Relaxed structures: Fm-3m CaF2(111) on C2/c LaNbO4(110)

5 cells of CaF2(111) on 2 of LaNbO4(110), with [1-21] along [1-10]; the film is strained by +3.2% and +0.4% in the plane and −1.7% along its normal. The learned potential PET-MAD placed the film on the substrate, for up to three pairs of terminations. DFT then relaxed up to 6 Å on each side of the interface, with the rest of the substrate held and the rest of the film rigid, and the same atoms of each slab alone.

The interface (30 Ca, 60 F, 16 La, 16 Nb and 64 O atoms), relaxed in r2SCAN+rVV10:
186
Lattice="-2.3922 6.3679 0 -7.9931 -6.3679 0 0 0 51.2" pbc="T T F"
O -6.282 0.055 6.815
O -1.09 0.055 6.815
La -7.844 -1.843 7.139
La -2.652 -1.843 7.139
O -7.003 -4.028 7.451
O -4.203 2.34 7.451
O -4.345 -3.375 7.742
O -1.544 2.993 7.742
Nb -8.115 -5.416 8.079
Nb -5.315 0.952 8.079
O -9.17 -0.371 8.394
O -3.977 -0.371 8.394
O -6.664 -1.847 9.049
O -3.864 4.521 9.049
Nb -5.448 -3.285 9.263
Nb -2.648 3.083 9.263
O -6.377 1.132 9.666
O -1.185 1.132 9.666
O -6.517 -4.54 10.215
O -3.716 1.827 10.215
O -4.268 -2.556 10.492
O -1.468 3.812 10.492
La -8.078 -0.455 10.614
La -2.885 -0.455 10.614
La -8.27 -4.162 11.891
La -5.47 2.206 11.891
O -6.851 -2.099 11.968
O -4.051 4.269 11.968
O -9.732 -0.103 12.398
O -4.54 -0.103 12.398
O -7.136 0.564 12.721
O -1.943 0.564 12.721
Nb -5.674 -1.409 13.222
Nb -2.874 4.959 13.222
O -4.497 -2.82 13.46
O -1.697 3.548 13.46
O -7.055 -4.227 14.017
O -4.255 2.141 14.017
Nb -8.27 0.73 14.255
Nb -3.078 0.73 14.255
O -6.809 -1.243 14.757
O -1.616 -1.243 14.757
O -9.405 -0.576 15.079
O -4.212 -0.576 15.079
O -7.094 1.42 15.509
O -1.901 1.42 15.509
La -8.475 -2.885 15.586
La -5.674 3.483 15.586
La -5.878 -0.205 16.881
La -0.686 -0.205 16.881
O -7.259 -4.51 16.958
O -4.459 1.858 16.958
O -4.948 -2.515 17.388
O -2.147 3.853 17.388
O -7.544 -1.848 17.71
O -2.352 -1.847 17.71
Nb -6.082 -3.82 18.212
Nb -3.282 2.548 18.212
O -7.298 1.137 18.45
O -2.105 1.137 18.45
O -9.856 -0.271 19.007
O -4.663 -0.271 19.007
Nb -8.679 -1.682 19.245
Nb -3.486 -1.682 19.245
O -7.217 -3.654 19.746
O -4.417 2.714 19.746
O -4.621 -2.987 20.068
O -1.82 3.381 20.068
O -7.502 -0.992 20.499
O -2.309 -0.992 20.499
La -6.087 1.072 20.597
La -0.895 1.085 20.58
La -3.5 3.726 21.845
La -6.26 -2.618 21.884
O -4.906 -0.567 21.961
O -10.111 -0.521 22.02
O -2.67 1.421 22.201
O -7.823 1.452 22.338
O -8.011 -4.13 22.785
O -5.188 2.135 22.807
Nb -8.93 0.217 23.235
Nb -3.711 0.181 23.186
O -2.57 -1.31 23.41
O -7.746 -1.226 23.48
O -2.39 3.618 24.03
O -5.076 -2.764 24.157
Nb -1.074 2.288 24.384
Nb -6.183 2.214 24.461
O -4.929 0.317 24.64
O -7.695 -5.885 24.703
O -2.266 0.904 24.879
O -7.419 0.973 25.261
La -3.664 5.118 25.298
La -6.471 -1.297 25.39
O -8.277 -3.144 25.778
O -5.11 2.944 25.761
F -5.969 -2.864 27.235
F -2.676 -1.275 27.312
F -9.73 -0.599 27.267
F -5.713 0.437 27.423
F -2.181 2.024 27.614
Ca -8.007 1.22 27.768
Ca -4.383 2.314 27.98
Ca -8.793 -2.648 28.065
Ca -4.748 -1.372 28.372
Ca -1.279 0.105 28.41
F -7.705 -4.64 28.812
F -7.338 -0.992 28.764
F -6.436 2.853 28.857
F -3.067 4.206 28.9
F -3.529 0.378 29.092
F -8.719 -2.662 30.417
F -7.994 1.182 30.365
F -5.017 -1.396 30.543
F -4.364 2.444 30.515
F -1.266 -0.022 30.595
Ca -7.796 -4.716 31.225
Ca -7.281 -0.929 31.158
Ca -6.567 2.83 31.216
Ca -2.931 4.132 31.218
Ca -3.57 0.38 31.318
F -6.434 -3.058 31.974
F -2.763 -1.774 31.973
F -9.432 -0.504 31.968
F -5.819 0.743 31.989
F -2.1 2.063 32.004
F -7.893 -4.77 33.551
F -7.251 -0.949 33.551
F -3.575 0.325 33.551
F -6.609 2.872 33.551
F -2.934 4.145 33.551
Ca -6.449 -3.068 34.303
Ca -2.774 -1.794 34.303
Ca -9.483 -0.521 34.303
Ca -5.808 0.753 34.303
Ca -2.132 2.027 34.303
F -8.681 -2.639 35.055
F -5.005 -1.365 35.055
F -1.33 -0.091 35.055
F -8.039 1.182 35.055
F -4.364 2.456 35.055
F -6.454 -3.072 36.63
F -2.778 -1.798 36.63
F -9.488 -0.524 36.63
F -5.812 0.749 36.63
F -2.136 2.023 36.63
Ca -8.686 -2.643 37.382
Ca -5.01 -1.37 37.382
Ca -1.334 -0.096 37.382
Ca -8.044 1.177 37.382
Ca -4.368 2.451 37.382
F -7.884 -4.761 38.133
F -7.242 -0.94 38.133
F -3.566 0.333 38.133
F -6.6 2.88 38.133
F -2.925 4.154 38.133
F -8.703 -2.657 39.71
F -5.027 -1.383 39.71
F -1.352 -0.109 39.71
F -8.061 1.164 39.71
F -4.386 2.438 39.71
Ca -7.9 -4.778 40.465
Ca -7.258 -0.958 40.465
Ca -3.583 0.316 40.465
Ca -6.617 2.863 40.465
Ca -2.941 4.137 40.465
F -6.463 -3.077 41.222
F -2.788 -1.804 41.222
F -9.497 -0.53 41.222
F -5.822 0.743 41.222
F -2.146 2.017 41.222
F -7.931 -4.796 42.768
F -7.289 -0.975 42.768
F -3.614 0.299 42.768
F -6.647 2.846 42.768
F -2.972 4.119 42.768
Ca -6.485 -3.092 43.532
Ca -2.809 -1.819 43.532
Ca -9.518 -0.545 43.532
Ca -5.843 0.728 43.532
Ca -2.167 2.002 43.532
F -8.73 -2.674 44.309
F -5.054 -1.4 44.309
F -1.379 -0.126 44.309
F -8.088 1.147 44.309
F -4.413 2.421 44.309

The strained slab of Fm-3m CaF2(111) alone (30 Ca and 60 F atoms), relaxed in r2SCAN+rVV10:
90
Lattice="-2.3922 6.3679 0 -7.9931 -6.3679 0 0 0 30.24" pbc="T T F"
F -6.454 -3.031 6.654
F -2.778 -1.758 6.653
F -9.486 -0.484 6.655
F -5.815 0.794 6.655
F -2.138 2.063 6.654
Ca -8.702 -2.611 7.432
Ca -5.026 -1.338 7.433
Ca -1.351 -0.062 7.432
Ca -8.058 1.211 7.431
Ca -4.385 2.486 7.431
F -7.897 -4.728 8.196
F -7.251 -0.911 8.194
F -3.579 0.364 8.194
F -6.613 2.914 8.197
F -2.936 4.185 8.195
F -8.72 -2.626 9.741
F -5.046 -1.352 9.742
F -1.37 -0.08 9.74
F -8.08 1.193 9.738
F -4.403 2.467 9.74
Ca -7.923 -4.749 10.497
Ca -7.281 -0.926 10.497
Ca -3.607 0.35 10.498
Ca -6.642 2.897 10.499
Ca -2.965 4.168 10.498
F -6.481 -3.048 11.253
F -2.804 -1.774 11.253
F -9.516 -0.5 11.253
F -5.84 0.775 11.253
F -2.163 2.047 11.253
F -7.943 -4.764 12.829
F -7.301 -0.943 12.829
F -3.625 0.33 12.829
F -6.659 2.877 12.829
F -2.984 4.151 12.829
Ca -6.499 -3.062 13.581
Ca -2.824 -1.789 13.581
Ca -9.533 -0.515 13.581
Ca -5.857 0.758 13.581
Ca -2.182 2.032 13.581
F -8.731 -2.633 14.333
F -5.055 -1.359 14.333
F -1.38 -0.086 14.333
F -8.089 1.188 14.333
F -4.414 2.461 14.333
F -6.504 -3.066 15.908
F -2.828 -1.793 15.908
F -9.538 -0.519 15.908
F -5.862 0.755 15.908
F -2.186 2.028 15.908
Ca -8.736 -2.638 16.66
Ca -5.06 -1.364 16.66
Ca -1.384 -0.091 16.66
Ca -8.094 1.183 16.66
Ca -4.418 2.457 16.66
F -7.934 -4.756 17.411
F -7.292 -0.935 17.411
F -3.616 0.339 17.411
F -6.65 2.886 17.411
F -2.975 4.16 17.411
F -8.753 -2.651 18.988
F -5.077 -1.377 18.988
F -1.402 -0.104 18.988
F -8.111 1.17 18.988
F -4.436 2.443 18.988
Ca -7.95 -4.773 19.743
Ca -7.308 -0.952 19.743
Ca -3.633 0.321 19.743
Ca -6.667 2.869 19.743
Ca -2.991 4.142 19.743
F -6.513 -3.072 20.5
F -2.838 -1.798 20.5
F -9.547 -0.525 20.5
F -5.872 0.749 20.5
F -2.196 2.022 20.5
F -7.981 -4.79 22.046
F -7.339 -0.969 22.046
F -3.664 0.304 22.046
F -6.697 2.851 22.046
F -3.022 4.125 22.046
Ca -6.535 -3.087 22.809
Ca -2.859 -1.813 22.809
Ca -9.568 -0.54 22.809
Ca -5.893 0.734 22.809
Ca -2.217 2.007 22.809
F -8.78 -2.668 23.587
F -5.104 -1.394 23.587
F -1.429 -0.121 23.587
F -8.138 1.153 23.587
F -4.463 2.426 23.587
